Relaxed crystal structures

RbKMnV2O7 (P42/mnm), relaxed in r2SCAN+U:
{"group": "P4_2/mnm", "cell": {"a": 8.544, "c": 11.559}, "sites": [["Rb", "4f", 0.1456, 0.1456, 0], ["K", "4g", 0.3214, 0.6786, 0], ["Mn", "4d", 0, 0.5, 0.25], ["V", "8j", 0.3594, 0.3594, 0.213], ["O", "4e", 0, 0, 0.3396], ["O", "8j", 0.3545, 0.3545, 0.3557], ["O", "16k", 0.0865, 0.6824, 0.3427]]}

RbMnO2 (I-42d), relaxed in r2SCAN+U:
{"group": "I-42d", "cell": {"a": 6.022, "c": 7.464}, "sites": [["Mn", "4a", 0, 0, 0], ["Rb", "4b", 0, 0, 0.5], ["O", "8d", 0.1096, 0.25, 0.125]]}

MnVO4 (P21), relaxed in r2SCAN+U:
{"group": "P2_1", "cell": {"a": 5.461, "b": 4.736, "c": 5.471, "beta": 117.24}, "sites": [["Mn", "2a", 0.0018, 0, 0.7495], ["V", "2a", 0.4723, 0.0656, 0.2424], ["O", "2a", 0.8255, 0.3301, 0.8963], ["O", "2a", 0.1705, 0.672, 0.6036], ["O", "2a", 0.3535, 0.2054, 0.9175], ["O", "2a", 0.6442, 0.8094, 0.5938]]}

Mn2O3 (C2/c), relaxed in r2SCAN+U:
{"group": "C2/c", "cell": {"a": 9.385, "b": 6.132, "c": 5.176, "beta": 108.09}, "sites": [["Mn", "8f", 0.3562, 0.1121, -0.0404], ["O", "4e", 0, 0.4336, 0.25], ["O", "8f", 0.2499, 0.6417, 0.294]]}

Mn2O3 (C2/c), relaxed in r2SCAN+U:
{"group": "C2/c", "cell": {"a": 8.877, "b": 5.037, "c": 5.866, "beta": 127.81}, "sites": [["Mn", "8f", 0.0944, 0.7525, 0.5467], ["O", "4e", 0, 0.026, 0.25], ["O", "8f", 0.1539, 0.5897, 0.2304]]}

Mn2VO6 (P21/c), relaxed in r2SCAN+U:
{"group": "P2_1/c", "cell": {"a": 7.292, "b": 4.428, "c": 5.289, "beta": 93.93}, "sites": [["Mn", "4e", 0.3361, 0.0026, 0.3356], ["V", "2a", 0, 0, 0], ["O", "4e", 0.1035, 0.6915, 0.8038], ["O", "4e", 0.2329, 0.1959, 0.0389], ["O", "4e", 0.4344, 0.6938, 0.1302]]}

Mn4VO10 (P42/mnm), relaxed in r2SCAN+U:
{"group": "P4_2/mnm", "cell": {"a": 4.415, "c": 14.453}, "sites": [["V", "2a", 0, 0, 0], ["Mn", "4e", 0, 0, 0.2008], ["Mn", "4e", 0, 0, 0.3991], ["O", "4f", 0.3057, 0.3057, 0], ["O", "8j", 0.3052, 0.3052, 0.2001], ["O", "8j", 0.305, 0.305, 0.3994]]}
